Relaxed crystal structures

La10Co7Ga3 (Pmc21), relaxed in r2SCAN:
{"group": "Pmc2_1", "cell": {"a": 4.454, "b": 9.288, "c": 23.79}, "sites": [["La", "2a", 0, 0.0304, 0], ["La", "2a", 0, 0.1594, 0.3615], ["La", "2a", 0, 0.1643, 0.6582], ["La", "2a", 0, 0.3701, 0.4956], ["La", "2a", 0, 0.3786, 0.8392], ["La", "2b", 0.5, 0.0999, 0.7809], ["La", "2b", 0.5, 0.1543, 0.1225], ["La", "2b", 0.5, 0.3179, 0.9661], ["La", "2b", 0.5, 0.3679, 0.2589], ["La", "2b", 0.5, 0.4623, 0.6164], ["Co", "2a", 0, 0.133, 0.8868], ["Co", "2a", 0, 0.3328, 0.069], ["Co", "2a", 0, 0.3623, 0.1643], ["Co", "2a", 0, 0.4222, 0.7137], ["Co", "2b", 0.5, 0.0579, 0.9033], ["Co", "2b", 0.5, 0.156, 0.4504], ["Co", "2b", 0.5, 0.3484, 0.7315], ["Ga", "2a", 0, 0.1335, 0.2229], ["Ga", "2b", 0.5, 0.1607, 0.556], ["Ga", "2b", 0.5, 0.3926, 0.3966]]}

MnGa3As4 (P-43m), relaxed in r2SCAN:
{"group": "P-43m", "cell": {"a": 5.683}, "sites": [["Mn", "1a", 0, 0, 0], ["Ga", "3c", 0, 0.5, 0.5], ["As", "4e", 0.2505, 0.2505, 0.2505]]}

Li2Mn2GaTe5 (C2), relaxed in r2SCAN:
{"group": "I2", "cell": {"a": 10.06, "b": 6.334, "c": 9.602, "beta": 92.6}, "sites": [["Ga", "2a", 0, 0, 0], ["Mn", "4c", 0.3996, 0.0143, 0.2013], ["Li", "4c", 0.7971, 0.0252, 0.4014], ["Te", "4c", 0.1932, 0.2536, 0.0988], ["Te", "4c", 0.5925, 0.2764, 0.2985], ["Te", "2b", 0.5, 0.783, 0]]}

Na2Mn2GaTe5 (C2), relaxed in r2SCAN:
{"group": "I2", "cell": {"a": 11.079, "b": 7.139, "c": 8.403, "beta": 104.17}, "sites": [["Ga", "2a", 0, 0, 0], ["Mn", "4c", 0.3973, 0.04, 0.2085], ["Na", "4c", 0.8087, 0.0368, 0.4602], ["Te", "4c", 0.1799, 0.2377, 0.1382], ["Te", "4c", 0.5778, 0.2979, 0.2893], ["Te", "2b", 0.5, 0.8578, 0]]}

Li2Mn2GaTe5 (P21), relaxed in r2SCAN:
{"group": "P2_1", "cell": {"a": 11.666, "b": 7.293, "c": 7.657, "beta": 109.92}, "sites": [["Ga", "2a", 0.8036, 0, 0.7238], ["Li", "2a", -0.0041, -0.0025, 0.3295], ["Mn", "2a", 0.1979, -0.0115, 0.952], ["Li", "2a", 0.4091, -0.0067, 0.5359], ["Mn", "2a", 0.602, -0.0052, 0.1274], ["Te", "2a", 0.7995, 0.3585, 0.7207], ["Te", "2a", -0.0002, 0.3745, 0.3263], ["Te", "2a", 0.2063, 0.3636, 0.9586], ["Te", "2a", 0.3887, 0.3712, 0.5387], ["Te", "2a", 0.6052, 0.365, 0.1256]]}

Li4Mn3Ga2Te9 (C2), relaxed in r2SCAN:
{"group": "C2", "cell": {"a": 13.915, "b": 6.284, "c": 13.15, "beta": 108.08}, "sites": [["Mn", "2a", 0, 0, 0], ["Li", "4c", 0.3307, 0.015, 0.1141], ["Ga", "4c", 0.6635, 0.0206, 0.2209], ["Mn", "4c", -0.0041, 0.0097, 0.3315], ["Li", "4c", 0.3261, -0.0026, 0.4386], ["Te", "4c", 0.0021, 0.2631, 0.1666], ["Te", "4c", 0.3258, 0.2804, 0.278], ["Te", "4c", 0.6551, 0.2467, 0.3845], ["Te", "4c", 0.6655, 0.2537, 0.0574], ["Te", "2b", 0, 0.2488, 0.5]]}

Li2Mn2GaTe5 (Cc), relaxed in r2SCAN:
{"group": "Cc", "cell": {"a": 15.065, "b": 7.621, "c": 11.55, "beta": 112.69}, "sites": [["Ga", "4a", 0, 0.8388, 0], ["Li", "4a", 0.0952, 0.3257, 0.1947], ["Mn", "4a", 0.1997, 0.851, 0.4061], ["Li", "4a", 0.3001, 0.3377, 0.61], ["Mn", "4a", 0.4027, 0.8198, 0.7968], ["Te", "4a", 0.1443, 0.8197, 0.9286], ["Te", "4a", 0.2479, 0.3207, 0.122], ["Te", "4a", 0.3546, 0.8453, 0.3373], ["Te", "4a", 0.4428, 0.3438, 0.5164], ["Te", "4a", 0.5529, 0.8221, 0.7217]]}

Li2Mn2GaTe5 (P1), relaxed in r2SCAN:
{"group": "P1", "cell": {"a": 7.603, "b": 7.669, "c": 6.327, "alpha": 65.4, "beta": 65.5, "gamma": 80.69}, "sites": [["Ga", "1a", 0, 0, 0], ["Mn", "1a", 0.602, 0.799, 0.7844], ["Mn", "1a", 0.1997, 0.599, 0.6064], ["Li", "1a", 0.3978, 0.1957, 0.2026], ["Li", "1a", 0.806, 0.3924, 0.4066], ["Te", "1a", 0.2977, 0.8925, 0.1412], ["Te", "1a", 0.7101, 0.0954, 0.3361], ["Te", "1a", 0.105, 0.2937, 0.5688], ["Te", "1a", 0.8988, 0.7074, 0.9495], ["Te", "1a", 0.4983, 0.5019, 0.7468]]}

Fe2Co4GaSi (P4/mmm), relaxed in r2SCAN:
{"group": "P4/mmm", "cell": {"a": 3.975, "c": 5.65}, "sites": [["Si", "1a", 0, 0, 0], ["Ga", "1d", 0.5, 0.5, 0.5], ["Fe", "1b", 0, 0, 0.5], ["Fe", "1c", 0.5, 0.5, 0], ["Co", "4i", 0, 0.5, 0.2424]]}

MnGaAl2As4 (I-42m), relaxed in r2SCAN:
{"group": "I-42m", "cell": {"a": 5.646, "c": 11.579}, "sites": [["Mn", "2a", 0, 0, 0], ["Ga", "2b", 0, 0, 0.5], ["Al", "4d", 0, 0.5, 0.25], ["As", "8i", 0.2514, 0.2514, 0.1264]]}
